Relaxed point defects in NaInCdBr2I2 (Pnma)

Each is one defect in a periodic cell, named by the atoms that it adds and removes. Nearby atoms may have rearranged, and its site needn't be the most stable one. Unless it was free, the lattice is the bulk crystal's, which may come from another functional.

Cd in place of one Br atom (Br15Cd9I16In8Na8, charge -3), relaxed in r2SCAN:
56
Lattice="0 9.3544 -7.209 0 9.3544 7.209 16.5398 0 0" pbc="T T T"
I 10.764 9.38 -5.643
Br 7.282 11.683 -5.182
Br 7.126 7.005 -5.119
I 2.066 9.523 -4.809
In 12.744 11.696 -3.986
Na 8.295 9.37 -3.563
Na 8.322 14.008 -3.586
Na 8.265 4.642 -3.546
In 3.851 7.155 -3.51
Cd 15.427 6.953 -3.211
Cd 0.312 11.721 -3.037
I 14.1 4.68 -2.187
I 14.176 9.217 -2.093
Br 9.715 11.666 -2.057
I 14.143 14.155 -2.056
Br 9.343 6.991 -1.943
Br 1.056 6.758 -1.795
I 5.897 4.678 -1.457
I 6.074 13.846 -1.454
I 6.025 9.501 -1.434
Br 1.375 2.301 -1.276
Cd 2.163 11.722 -0.851
In 12.152 6.985 -0.462
Cd 6.991 7.073 -0.548
Cd 6.982 16.279 -0.535
In 12.143 16.368 -0.422
Na 16.536 4.492 0.027
Na 16.531 0.145 0.058
Na 16.5 9.132 0.179
Na 0.047 14.217 0.171
Cd 9.424 2.314 0.533
Cd 9.544 11.658 0.526
In 3.717 2.325 0.595
Br 15.228 11.667 1.097
I 2.927 15.028 1.125
I 2.758 8.594 1.34
In 4.094 11.897 1.287
Br 15.049 6.907 1.407
Br 15.122 16.417 1.417
Br 15.089 2.336 1.457
I 10.759 4.628 1.526
I 10.782 9.299 1.533
I 10.744 14.035 1.54
Br 7.423 11.647 2.039
Br 7.133 6.997 2.077
I 2.099 4.543 2.324
Cd 1.593 11.825 2.785
In 12.917 11.673 2.937
In 3.814 6.89 3.721
Na 8.27 9.323 3.663
Cd 15.373 7.05 3.983
I 14.074 9.323 5.047
Br 9.622 11.665 5.166
Br 9.356 7.017 5.288
Br 1.018 7.243 5.362
I 5.898 9.32 5.761

Cd in place of one Br atom (Br15Cd9I16In8Na8, charge -2, atomic moments summing to 0.5 μB), loosely relaxed in r2SCAN:
56
Lattice="0 9.3544 -7.209 0 9.3544 7.209 16.5398 0 0" pbc="T T T"
I 10.598 9.389 -5.577
I 2.228 9.426 -5.266
Br 7.074 11.684 -5.197
Br 7.044 6.969 -5.029
In 12.628 11.689 -3.912
Cd 1.054 11.736 -3.693
Na 8.304 4.67 -3.504
In 3.826 7.145 -3.472
Na 8.141 9.438 -3.521
Na 8.162 13.944 -3.546
Cd 15.25 6.943 -3.167
I 13.917 4.633 -2.236
I 14.059 9.246 -2.029
Br 9.643 11.683 -2.023
I 14.008 14.151 -2.022
Br 9.277 7.133 -1.868
Br 9.297 16.252 -1.88
Br 0.963 6.843 -1.809
Br 0.948 2.334 -1.554
I 5.884 4.818 -1.445
I 5.856 9.549 -1.361
I 5.922 13.784 -1.35
Cd 2.124 11.713 -1.194
In 12.017 6.971 -0.378
Cd 6.973 7.178 -0.435
Cd 6.996 16.178 -0.441
In 12.018 16.426 -0.36
In 3.601 2.316 -0.191
Na 16.328 0.203 -0.034
Na 16.353 4.492 -0.048
Na 16.492 8.893 0.082
Na 16.45 14.477 0.077
Cd 9.27 2.323 0.589
Cd 9.564 11.689 0.578
Br 16.132 11.688 0.737
In 3.875 11.674 1.031
Br 14.973 6.835 1.445
Br 14.97 16.542 1.455
I 10.604 4.622 1.609
I 10.872 9.411 1.673
I 10.829 13.992 1.669
I 2.526 14.552 1.656
Br 15.336 2.366 1.819
I 2.489 8.846 1.776
I 2.297 4.607 1.878
Br 7.378 11.675 2.007
Br 7.041 7.049 2.185
In 13.571 11.712 2.429
Na 8.31 9.34 3.691
In 3.805 6.852 3.809
Cd 4.056 11.692 3.944
Cd 15.215 7.091 4.035
I 13.902 9.414 4.963
Br 9.51 11.677 5.224
Br 0.918 7.177 5.408
I 5.891 9.184 5.772

Cd in place of one I atom (Br16Cd9I15In8Na8, charge +1), loosely relaxed in r2SCAN:
56
Lattice="0 9.3544 -7.209 0 9.3544 7.209 16.5398 0 0" pbc="T T T"
I 10.581 9.352 -5.771
Br 15.851 11.478 -5.366
Br 7.128 11.766 -5.311
Br 6.862 6.988 -5.104
Cd 3.487 9.686 -3.976
In 12.623 11.588 -4.025
Cd 1.598 11.686 -4.029
Na 8.316 9.253 -3.608
In 3.705 6.805 -3.521
Cd 15.486 7.003 -3.145
Br 9.6 11.618 -2.203
I 14.07 14.046 -2.175
I 14.301 4.7 -2.088
I 14.216 9.261 -2.066
Br 9.117 6.885 -1.882
Br 1.256 7.033 -1.765
Br 0.996 16.397 -1.758
I 5.278 4.928 -1.669
I 5.754 9.437 -1.704
I 5.91 14.057 -1.559
Br 1.342 2.249 -1.458
Br 1.353 11.818 -1.38
Cd 6.878 7.054 -0.543
Cd 7.167 16.353 -0.488
In 12.157 16.317 -0.396
In 12.318 6.961 -0.339
Na 16.461 14.074 -0.058
Na 0.014 9.449 0.005
Na 0.052 4.543 0.074
In 4.328 11.729 0.349
Cd 9.373 2.333 0.44
Cd 9.406 11.65 0.399
In 4.347 2.307 0.492
Br 15.279 6.973 1.367
I 10.698 4.574 1.528
I 10.721 9.4 1.495
I 10.525 14.012 1.46
Br 15.411 16.417 1.472
Br 15.431 11.713 1.69
Br 7.174 11.598 1.852
I 2.542 4.753 2.004
Br 6.814 7.034 2.039
I 2.403 9.372 2.044
I 2.368 13.943 2.149
Cd 1.059 11.569 3.176
In 12.493 11.768 3.247
Na 8.123 13.992 3.547
Na 8.299 4.681 3.581
Na 8.262 9.34 3.554
Cd 15.325 6.987 3.978
In 3.947 7.073 4.011
I 14.018 9.28 4.99
Br 9.424 11.743 5.052
Br 9.358 7.012 5.213
I 5.925 9.346 5.747
Na 16.395 9.364 7.057

Cd in place of one I atom (Br16Cd9I15In8Na8, charge -1), relaxed in r2SCAN:
56
Lattice="0 9.3544 -7.209 0 9.3544 7.209 16.5398 0 0" pbc="T T T"
I 10.574 9.328 -5.751
Br 7.106 11.683 -5.259
Br 6.962 7.008 -5.168
Cd 3.211 9.578 -4.911
In 12.61 11.615 -4.01
Cd 0.572 10.448 -3.881
Na 8.237 9.299 -3.601
Na 8.297 13.994 -3.572
Cd 16.055 7.894 -3.377
In 3.874 7.115 -3.277
I 14.646 5.372 -2.418
Br 9.506 11.629 -2.07
I 14.139 14.017 -2.136
Br 9.245 6.946 -1.942
I 14.005 9.539 -1.688
Br 1.145 16.335 -1.723
I 5.52 4.831 -1.573
I 5.771 9.323 -1.549
I 5.842 14.023 -1.549
Br 1.245 2.274 -1.404
Br 1.528 7.142 -1.437
Br 1.3 11.658 -1.379
Cd 7.103 16.363 -0.564
Cd 7.038 7.003 -0.526
In 12.562 7.017 -0.363
In 12.377 16.35 -0.337
Na 0.128 4.644 0.043
Na 16.528 14.028 -0.021
Na 0.093 9.41 0.081
In 4.005 11.689 0.243
In 4.3 2.29 0.38
Cd 9.349 2.325 0.505
Cd 9.465 11.665 0.534
Br 15.182 16.483 1.243
Br 15.385 6.955 1.43
Br 15.235 2.367 1.519
I 10.636 4.603 1.508
I 10.65 14.038 1.542
I 10.936 9.564 1.686
Br 15.362 11.772 1.752
Br 7.194 11.628 1.883
Br 7.017 6.974 2.061
I 2.364 9.462 2.247
I 2.326 14.033 2.179
I 2.335 4.08 2.293
Cd 1.03 11.743 3.214
In 12.677 12.074 3.491
Na 8.293 9.342 3.574
Na 8.127 14.005 3.556
In 3.843 6.643 3.682
Cd 15.484 6.896 4.039
I 14.067 9.212 4.835
Br 9.384 11.73 5.115
Br 9.346 6.977 5.238
I 5.749 9.199 5.541
Na 16.178 9.48 7.093

Cd in place of one I atom (Br16Cd9I15In8Na8, charge -2, atomic moments summing to 0.5 μB), loosely relaxed in r2SCAN:
56
Lattice="0 9.3544 -7.209 0 9.3544 7.209 16.5398 0 0" pbc="T T T"
I 10.599 9.32 -5.824
Br 15.738 11.352 -5.398
Br 7.167 11.747 -5.359
Br 7.061 7.053 -5.283
Cd 3.466 10.223 -4.808
In 12.973 11.419 -4.154
Na 8.211 9.376 -3.694
Cd 0.959 9.803 -3.635
Cd 15.971 7.504 -3.325
In 3.294 7.446 -3.178
I 14.666 5.106 -2.209
I 14.064 13.932 -2.191
Br 9.497 11.653 -2.106
Br 9.245 7.152 -1.977
I 5.562 5.038 -1.841
I 5.668 9.544 -1.683
Br 1.091 16.267 -1.692
I 13.884 9.549 -1.626
I 5.815 14.047 -1.638
Br 1.161 2.239 -1.364
Br 1.191 11.53 -1.282
Br 1.761 7.043 -0.781
Cd 6.919 7.198 -0.705
Cd 7.126 16.352 -0.667
In 12.455 7.018 -0.379
In 12.285 16.298 -0.448
Na 16.287 18.57 -0.077
Na 16.336 13.949 -0.001
In 4.43 2.363 0.106
Na 0.006 9.239 0.138
Na 0.349 4.633 0.203
In 3.807 11.743 0.29
Cd 9.457 2.365 0.487
Cd 9.474 11.669 0.492
Br 14.896 16.3 1.159
Br 15.233 6.848 1.511
I 10.698 14.014 1.539
I 10.738 4.597 1.579
I 10.919 9.542 1.667
Br 15.194 11.712 1.763
Br 6.97 7.082 1.902
Br 7.22 11.67 1.867
I 2.75 4.287 2.22
I 2.071 14.107 2.208
I 2.252 9.591 2.35
Cd 0.823 11.831 3.283
Na 8.303 9.369 3.486
Na 8.135 14.115 3.507
Na 8.277 4.634 3.553
In 3.977 6.815 3.609
In 12.604 12.032 3.561
Cd 15.406 6.877 4.116
I 14.079 9.24 4.906
Br 9.325 6.963 5.056
Br 9.404 11.807 5.094
I 5.889 9.276 5.488

Cd in place of one Na atom (Br16Cd9I16In8Na7, charge +1), relaxed in r2SCAN:
56
Lattice="0 9.3544 -7.209 0 9.3544 7.209 16.5398 0 0" pbc="T T T"
I 10.677 9.418 -5.682
I 2.18 9.343 -5.291
Br 7.155 11.692 -5.287
Br 7.014 7.009 -5.066
Cd 1.007 11.679 -4.094
In 12.398 11.716 -3.845
Na 8.245 4.672 -3.593
Na 8.269 9.323 -3.594
In 4.016 7.037 -3.33
Cd 15.477 7.13 -3.16
I 14.219 4.784 -2.219
I 14.125 9.353 -2.078
Br 9.515 11.693 -2.141
I 14.273 14.135 -2.146
Br 9.36 6.981 -1.905
Br 1.149 7.096 -1.704
Br 1.143 16.634 -1.579
I 5.78 4.774 -1.534
I 5.867 9.32 -1.499
Br 1.256 11.67 -1.515
I 5.876 14.085 -1.512
Br 1.224 2.233 -1.447
Cd 7.146 7.026 -0.455
Cd 7.163 16.369 -0.456
In 12.231 7.01 -0.365
In 12.15 16.344 -0.364
Na 0.009 4.781 -0.063
Cd 16.519 0.047 -0.018
Na 16.53 9.393 -0.022
Na 0.011 14.032 0.029
In 4.404 2.375 0.364
In 4.294 11.695 0.36
Cd 9.372 2.34 0.452
Cd 9.36 11.681 0.462
Br 15.279 16.545 1.414
I 10.629 4.638 1.513
Br 15.281 7.092 1.477
I 10.669 9.399 1.494
I 10.689 13.963 1.52
Br 15.366 2.135 1.565
Br 15.367 11.696 1.649
Br 7.15 11.703 1.919
I 2.282 4.612 2.107
Br 6.979 7.016 2.145
I 2.355 9.385 2.083
I 2.325 13.962 2.186
Cd 1.025 11.636 3.127
In 12.516 11.725 3.287
Na 8.255 4.69 3.608
Na 8.27 9.359 3.586
In 4.08 7.027 3.876
Cd 15.514 7.083 4.057
Br 9.509 11.697 5.065
Br 9.38 7.019 5.287
I 14.322 9.409 5.252
I 5.87 9.303 5.689

Cd in place of one In atom (Br16Cd9I16In7Na8, charge +1), relaxed in r2SCAN:
56
Lattice="0 9.3544 -7.209 0 9.3544 7.209 16.5398 0 0" pbc="T T T"
I 10.486 9.422 -5.606
I 3.027 9.661 -5.392
Br 6.998 11.708 -5.221
Br 6.865 7.109 -4.998
Cd 1.409 11.702 -4.143
In 12.526 11.696 -3.959
Na 8.244 9.193 -3.371
Na 8.248 14.198 -3.369
In 3.881 6.966 -3.32
Cd 15.378 7.03 -3.167
Br 9.451 11.695 -2.165
I 14.211 4.693 -2.117
I 14.047 9.269 -2.071
I 14.043 14.117 -2.065
Br 9.191 6.748 -1.82
Br 1.096 7.098 -1.757
Br 1.098 16.277 -1.76
Br 1.352 11.686 -1.571
Br 1.471 2.336 -1.54
I 5.602 4.462 -1.432
I 5.759 9.076 -1.406
I 5.779 14.306 -1.396
Cd 6.989 6.766 -0.369
Cd 7.013 16.628 -0.374
In 12.236 6.919 -0.311
In 12.243 16.464 -0.302
Na 0.162 4.63 -0.098
Na 16.489 9.352 -0.027
Na 16.502 14.027 -0.029
In 4.276 11.687 0.231
Cd 4.73 2.348 0.5
Cd 9.296 2.347 0.479
Cd 9.373 11.699 0.452
Br 15.348 6.911 1.442
Br 15.366 16.464 1.442
I 10.63 9.386 1.461
I 10.619 14.013 1.472
I 10.485 4.626 1.611
Br 15.452 11.695 1.639
Br 15.733 2.332 1.692
I 3.006 4.397 1.832
Br 7.13 11.691 1.88
I 2.399 9.413 1.974
I 2.415 13.952 1.975
Br 6.86 6.929 2.216
Cd 1.143 11.684 3.092
In 12.601 11.692 3.204
Na 8.199 9.413 3.539
Na 8.183 13.978 3.539
In 3.897 7.082 3.909
Cd 15.379 6.996 4.042
I 14.227 9.341 5.09
Br 9.41 11.704 5.098
Br 9.215 7.281 5.381
I 5.644 9.585 5.776
Na 0.168 9.395 7.11

In in place of one Br atom (Br15Cd8I16In9Na8, charge +2), relaxed in r2SCAN:
56
Lattice="0 9.3544 -7.209 0 9.3544 7.209 16.5398 0 0" pbc="T T T"
I 10.558 9.435 -5.649
I 2.313 9.532 -5.126
Br 6.954 7.256 -5.005
Cd 0.739 11.693 -3.915
In 12.466 11.688 -3.831
In 3.892 7.093 -3.191
Na 8.578 9.055 -3.249
Na 8.59 14.343 -3.249
Cd 15.394 6.988 -3.09
Br 9.371 11.695 -2.244
I 14.127 4.669 -2.115
I 14.173 9.31 -2.055
I 14.175 14.081 -2.065
Br 9.472 6.689 -1.839
Br 1.115 6.989 -1.671
Br 1.115 16.392 -1.675
I 5.821 4.666 -1.625
I 6.045 9.175 -1.367
Br 1.255 11.692 -1.421
I 6.053 14.212 -1.358
Br 1.499 2.336 -1.329
Cd 7.303 6.872 -0.358
Cd 7.311 16.519 -0.358
In 12.388 6.952 -0.212
In 12.401 16.429 -0.214
Na 16.411 4.714 -0.003
Na 16.415 18.671 -0.003
Na 0.037 9.356 0.092
Na 0.043 14.025 0.089
In 6.592 2.341 0.193
Cd 9.498 2.333 0.306
In 4.394 11.694 0.252
Cd 9.258 11.695 0.384
In 3.676 2.339 0.545
I 10.574 9.389 1.32
I 10.564 14.004 1.323
Br 15.347 7.02 1.507
Br 15.357 16.363 1.51
Br 15.304 2.337 1.62
I 10.551 4.588 1.556
Br 15.61 11.69 1.826
Br 7.079 11.689 1.911
I 2.3 4.508 2.078
I 2.579 9.383 2.132
I 2.578 13.981 2.137
Br 6.962 6.785 2.204
In 12.561 11.693 3.098
Cd 1.344 11.681 3.159
Na 8.273 9.326 3.438
Na 8.27 14.058 3.448
In 3.897 6.929 4.022
Cd 15.394 7.049 4.115
Br 9.633 11.69 4.894
I 14.127 9.368 5.09
Br 9.479 7.357 5.368
I 5.801 9.36 5.578

In in place of one Br atom (Br15Cd8I16In9Na8, charge +1, atomic moments summing to 0.5 μB), loosely relaxed in r2SCAN:
56
Lattice="0 9.3544 -7.209 0 9.3544 7.209 16.5398 0 0" pbc="T T T"
Na 16.414 9.343 -7.196
I 10.664 9.448 -5.665
Br 7.023 7.173 -4.978
I 2.282 9.435 -5.027
Cd 0.868 11.692 -3.951
In 12.485 11.691 -3.862
Na 8.649 9.013 -3.302
Na 8.66 14.387 -3.305
In 3.908 7.007 -3.171
Cd 15.412 6.976 -3.095
Br 9.345 11.699 -2.264
I 14.085 4.689 -2.143
I 14.182 9.277 -2.067
I 14.18 14.107 -2.065
Br 9.503 6.686 -1.828
Br 1.115 6.943 -1.654
Br 1.118 16.432 -1.653
Br 1.048 2.337 -1.533
I 5.931 4.584 -1.463
I 6.06 9.141 -1.407
Br 1.263 11.692 -1.415
I 6.08 14.246 -1.408
Cd 7.316 6.866 -0.348
Cd 7.322 16.527 -0.344
In 12.39 6.921 -0.2
In 12.402 16.46 -0.202
Na 16.411 4.681 0.014
Na 0.03 9.349 0.044
Na 0.031 14.032 0.042
In 4.37 11.697 0.199
Cd 9.365 2.321 0.292
In 3.539 2.342 0.369
Cd 9.223 11.703 0.36
In 6.553 2.326 0.716
I 10.547 9.398 1.28
I 10.538 14.004 1.295
I 10.652 4.563 1.526
Br 15.341 7.03 1.507
Br 15.343 16.346 1.507
Br 15.511 11.693 1.643
Br 15.329 2.334 1.669
Br 7.074 11.698 1.93
I 2.543 9.429 2.074
I 2.548 13.953 2.079
I 2.283 4.595 2.194
Br 7.035 6.881 2.228
Cd 1.182 11.69 3.054
In 12.517 11.694 3.052
Na 8.344 9.429 3.526
Na 8.336 13.963 3.536
In 3.905 7.018 4.032
Cd 15.417 7.049 4.114
Br 9.824 11.691 4.86
I 14.091 9.338 5.061
Br 9.509 7.361 5.384
I 5.923 9.443 5.726

In in place of one I atom (Br16Cd8I15In9Na8, charge +2), loosely relaxed in r2SCAN:
56
Lattice="0 9.3544 -7.209 0 9.3544 7.209 16.5398 0 0" pbc="T T T"
I 10.687 9.298 -5.76
Br 15.358 11.434 -5.567
Br 7.162 11.602 -5.344
Br 7.112 6.934 -5.127
In 12.365 11.614 -3.965
In 4.362 6.82 -3.738
Na 8.293 9.28 -3.578
Cd 0.109 12.562 -3.595
Na 8.236 13.969 -3.646
In 2.802 9.709 -3.436
Cd 15.44 7.264 -3.192
I 14.533 14.009 -2.262
I 14.407 4.844 -2.238
Br 9.49 11.628 -2.18
Br 1.31 7.564 -2.008
I 14.079 9.422 -2.013
Br 9.246 6.963 -1.897
Br 1.201 16.447 -1.664
I 5.624 4.717 -1.636
I 5.689 9.233 -1.584
Br 1.369 11.509 -1.514
I 5.856 14.021 -1.52
Br 1.372 2.257 -1.437
Cd 7.131 16.335 -0.553
Cd 7.04 6.931 -0.473
In 12.106 16.332 -0.487
In 12.244 6.975 -0.39
Na 16.468 4.386 0.023
Na 16.427 9.397 0.093
Na 0.002 14.214 0.269
In 4.415 2.273 0.418
Cd 9.399 2.258 0.401
Cd 9.45 11.66 0.431
In 4.454 11.669 0.48
Br 15.369 6.898 1.325
I 10.599 4.583 1.446
Br 15.325 16.59 1.415
I 10.797 9.426 1.5
I 10.63 14.012 1.462
Br 15.454 11.773 1.678
Br 7.218 11.625 1.9
Br 6.941 6.961 2.103
I 2.33 9.336 2.074
I 2.457 13.913 2.177
I 2.176 4.483 2.258
Cd 1.097 11.612 3.177
In 12.551 11.791 3.269
Na 8.296 9.308 3.534
Na 8.306 13.937 3.638
In 3.974 6.977 3.862
Cd 15.681 7.148 3.891
I 14.1 9.238 4.897
Br 9.525 11.616 5.021
Br 9.361 7.005 5.213
I 5.827 9.292 5.683
Na 16.426 9.395 6.98

In in place of one I atom (Br16Cd8I15In9Na8, charge -2), relaxed in r2SCAN:
56
Lattice="0 9.3544 -7.209 0 9.3544 7.209 16.5398 0 0" pbc="T T T"
In 2.739 8.66 -5.743
I 10.628 9.37 -5.7
Br 7.167 11.577 -5.076
Br 7.062 6.943 -5.04
In 12.854 11.743 -4.223
Cd 1.644 10.731 -4.051
Na 8.13 4.545 -3.454
Na 8.32 9.304 -3.482
Na 8.247 13.966 -3.549
In 4.255 7.313 -3.448
Cd 15.451 7.152 -3.185
I 14.076 14.103 -2.153
I 14.172 4.862 -2.121
I 14.046 9.367 -2.096
Br 9.555 11.689 -2.019
Br 9.331 6.929 -1.875
Br 1.144 7.225 -1.819
Br 1.124 2.528 -1.646
I 5.867 14.13 -1.479
Br 1.273 11.762 -1.398
I 6.035 9.321 -1.285
I 6.014 4.376 -1.137
Cd 7.218 16.406 -0.452
Cd 7.037 6.832 -0.427
In 12.16 7.016 -0.347
In 12.228 16.341 -0.298
Na 16.528 0.299 -0.056
Na 0.007 9.452 -0.117
Na 0.003 14.123 -0.147
Na 0.154 4.72 0.098
In 3.963 11.738 0.182
Cd 9.247 2.304 0.512
Cd 9.288 11.685 0.559
In 3.959 1.844 1.222
Br 15.264 7.065 1.372
Br 15.27 16.491 1.424
Br 15.4 2.497 1.549
I 10.55 4.639 1.476
I 10.691 9.44 1.598
Br 15.294 11.855 1.563
I 10.558 13.996 1.604
I 2.684 4.691 2.038
Br 7.109 11.657 2.031
I 2.342 14.141 1.973
I 2.239 9.511 2.095
Br 7.03 6.995 2.213
Cd 0.998 11.896 2.991
In 12.581 11.792 3.324
Na 8.248 9.345 3.648
In 3.973 7.031 3.87
Cd 15.412 6.997 3.966
I 14.059 9.261 5.034
Br 9.626 11.627 5.133
Br 9.454 6.936 5.281
Br 1.05 7.046 5.406
I 6.036 9.383 5.845

In in place of one I atom (Br16Cd8I15In9Na8, charge -4), relaxed in r2SCAN:
56
Lattice="0 9.3544 -7.209 0 9.3544 7.209 16.5398 0 0" pbc="T T T"
Na 16.368 9.508 -7.041
I 10.673 9.301 -5.731
In 2.714 8.78 -5.476
Br 7.003 6.923 -5.087
Br 7.208 11.56 -5.14
In 12.736 11.568 -4.015
Cd 0.421 8.328 -3.882
Cd 2.215 10.946 -3.757
Na 8.279 9.314 -3.585
Na 8.189 13.986 -3.61
Na 8.276 4.643 -3.507
In 3.896 7.132 -3.136
I 14.126 4.827 -2.296
I 14.385 9.204 -2.295
I 14.338 14.004 -2.282
Br 9.418 7.048 -2.012
Br 9.443 11.746 -2.004
Br 1.243 16.456 -1.559
Br 1.022 2.438 -1.496
I 5.671 14.039 -1.505
Br 1.245 7.033 -1.323
I 6.015 9.376 -1.348
I 6.231 4.423 -1.206
Br 1.385 11.801 -1.146
In 12.503 6.997 -0.628
Cd 7.162 6.934 -0.514
In 12.506 16.301 -0.485
Cd 6.979 16.365 -0.488
Na 0.014 9.356 -0.083
Na 16.359 4.727 -0.016
Na 16.461 14.161 0.015
In 3.988 11.68 0.452
In 3.641 2.104 0.645
Cd 9.374 2.319 0.561
Cd 9.359 11.664 0.596
Br 14.889 16.32 1.226
Br 14.866 2.403 1.283
Br 15.095 7.115 1.387
I 10.635 4.663 1.49
I 10.607 9.336 1.533
Br 15.182 11.769 1.539
I 10.68 13.98 1.574
Br 7.02 7.019 2.145
Br 7.155 11.727 2.068
I 2.253 14.072 2.146
I 2.081 9.45 2.284
I 1.855 4.722 2.43
Cd 0.754 11.862 3.136
In 12.592 11.793 3.471
Na 8.238 9.31 3.672
In 3.817 6.888 3.75
Cd 15.783 6.896 3.92
I 14.305 9.196 4.909
Br 9.626 11.571 5.146
Br 9.214 6.9 5.3
I 5.844 9.375 5.741

In in place of one I atom (Br16Cd8I15In9Na8, charge +1, atomic moments summing to 0.6 μB), loosely relaxed in r2SCAN:
56
Lattice="0 9.3544 -7.209 0 9.3544 7.209 16.5398 0 0" pbc="T T T"
I 10.641 9.349 -5.72
Br 15.596 11.451 -5.348
Br 7.121 11.664 -5.345
Br 7.126 6.939 -5.175
In 12.528 11.656 -4.019
In 4.255 7.043 -3.859
Na 8.302 9.328 -3.575
In 2.623 10.159 -3.566
Na 8.232 13.969 -3.64
Cd 0.115 13.192 -3.539
Cd 15.405 7.344 -3.188
I 14.515 4.864 -2.299
Br 9.561 11.649 -2.167
Br 1.291 7.792 -2.124
Br 9.231 7.01 -1.898
I 13.985 9.42 -1.939
I 5.573 4.851 -1.786
I 14.024 13.812 -1.735
I 5.668 9.294 -1.648
Br 1.307 11.751 -1.499
I 5.856 13.967 -1.527
Br 1.217 16.321 -1.455
Br 1.284 2.189 -1.448
Cd 7.163 16.278 -0.586
Cd 7.001 7.004 -0.526
In 12.195 16.365 -0.432
In 12.416 6.9 -0.335
Na 16.496 4.327 0.097
Na 16.436 9.421 0.07
In 4.481 2.314 0.189
Na 16.467 14.207 0.31
Cd 9.538 11.649 0.438
Cd 9.4 2.291 0.453
In 4.426 11.674 0.53
Br 15.356 6.817 1.201
Br 15.175 16.626 1.426
I 10.573 4.625 1.474
I 10.843 9.394 1.515
I 10.791 13.922 1.544
Br 15.398 11.72 1.689
Br 7.284 11.616 1.868
Br 6.876 6.97 2.047
I 2.581 4.285 2.082
I 2.322 9.31 2.068
I 2.384 13.9 2.257
Cd 1.047 11.564 3.168
In 12.596 11.633 3.409
Na 8.323 9.259 3.518
Na 8.347 13.979 3.605
Cd 15.716 6.558 3.913
In 3.868 6.864 3.903
I 14.236 8.875 4.657
Br 9.465 11.631 5.064
Br 9.374 6.921 5.179
I 5.866 9.191 5.588
Na 16.32 9.348 6.929

In in place of one I atom (Br16Cd8I15In9Na8, charge -1, atomic moments summing to 0.4 μB), relaxed in r2SCAN:
56
Lattice="0 9.3544 -7.209 0 9.3544 7.209 16.5398 0 0" pbc="T T T"
In 2.78 8.68 -5.786
I 10.602 9.364 -5.654
Br 7.109 11.642 -5.127
Br 7.039 6.966 -5.014
In 12.898 11.733 -4.232
Cd 1.633 10.83 -4.12
Na 8.135 4.539 -3.474
Na 8.297 9.312 -3.46
Na 8.26 13.978 -3.487
In 4.148 7.198 -3.432
Cd 15.465 7.168 -3.172
I 14.096 14.11 -2.157
I 14.251 4.849 -2.121
I 14.043 9.369 -2.094
Br 9.513 11.664 -2.033
Br 9.32 6.913 -1.846
Br 1.176 7.267 -1.823
Br 1.22 2.448 -1.56
I 5.835 14.134 -1.458
I 5.909 9.226 -1.373
Br 1.311 11.752 -1.441
I 5.811 4.498 -1.293
Cd 7.068 6.822 -0.4
Cd 7.156 16.41 -0.423
In 12.197 7.004 -0.315
In 12.2 16.342 -0.286
Na 16.381 0.249 -0.136
Na 0 9.488 -0.096
Na 0.021 14.086 -0.134
Na 0.14 4.692 0.087
In 4 11.698 0.209
Cd 9.279 2.296 0.545
Cd 9.308 11.677 0.553
In 4.041 2.059 1.051
Br 15.302 7.054 1.376
Br 15.38 16.534 1.433
I 10.54 4.632 1.512
I 10.715 9.443 1.596
Br 15.333 11.836 1.621
I 10.554 14.001 1.59
Br 15.573 2.409 1.656
I 2.695 4.705 1.973
Br 7.115 11.634 2.002
I 2.353 14.079 2.017
I 2.256 9.484 2.109
Br 7.029 6.974 2.215
Cd 1.025 11.834 3.066
In 12.563 11.816 3.312
Na 8.266 9.348 3.648
In 4.014 7.054 3.867
Cd 15.425 7.009 3.971
I 14.006 9.255 4.995
Br 9.554 11.65 5.158
Br 9.412 6.965 5.346
Br 1.054 7.089 5.432
I 5.988 9.379 5.793

In in place of one I atom (Br16Cd8I15In9Na8, charge -3, atomic moments summing to 0.4 μB), loosely relaxed in r2SCAN:
56
Lattice="0 9.3544 -7.209 0 9.3544 7.209 16.5398 0 0" pbc="T T T"
I 10.652 9.301 -5.742
In 2.677 8.808 -5.601
Br 7.172 11.634 -5.218
Br 6.967 6.981 -5.092
In 12.847 11.523 -4.05
Cd 0.32 8.462 -3.928
Cd 2.244 10.908 -3.714
Na 8.232 9.326 -3.592
Na 8.237 13.986 -3.586
Na 8.193 4.676 -3.519
In 3.67 7.356 -3.141
I 14.415 9.183 -2.27
I 14.33 13.984 -2.234
I 14.05 4.738 -2.098
Br 9.347 7.017 -1.959
Br 9.394 11.683 -2.013
Br 1.188 16.421 -1.679
Br 1.111 2.312 -1.465
I 5.717 14.024 -1.495
I 5.856 4.673 -1.431
Br 1.297 7.026 -1.344
I 5.924 9.399 -1.345
Br 1.498 11.819 -1.13
Cd 7.104 6.972 -0.521
In 12.541 7.002 -0.543
Cd 6.988 16.358 -0.482
In 12.458 16.277 -0.434
Na 0.077 9.391 -0.066
Na 16.248 0.033 0.009
Na 16.407 4.631 0.012
Na 16.516 14.163 0.063
In 3.806 2.157 0.549
In 4.118 11.723 0.545
Cd 9.413 2.322 0.586
Cd 9.336 11.651 0.59
Br 14.928 16.352 1.198
Br 15.107 2.293 1.384
Br 15.249 7.046 1.412
I 10.669 4.647 1.513
I 10.588 14.01 1.537
I 10.578 9.347 1.573
Br 15.307 11.778 1.637
Br 7.008 6.973 2.101
Br 7.148 11.703 2.092
I 2.125 4.551 2.306
I 2.204 9.433 2.263
I 2.291 14.054 2.265
Cd 0.927 11.794 3.156
In 12.541 11.865 3.421
Na 8.206 9.314 3.682
In 3.891 6.865 3.753
Cd 15.605 6.925 3.986
I 14.155 9.207 4.858
Br 9.492 11.665 5.178
Br 9.207 6.952 5.288
I 5.756 9.302 5.712
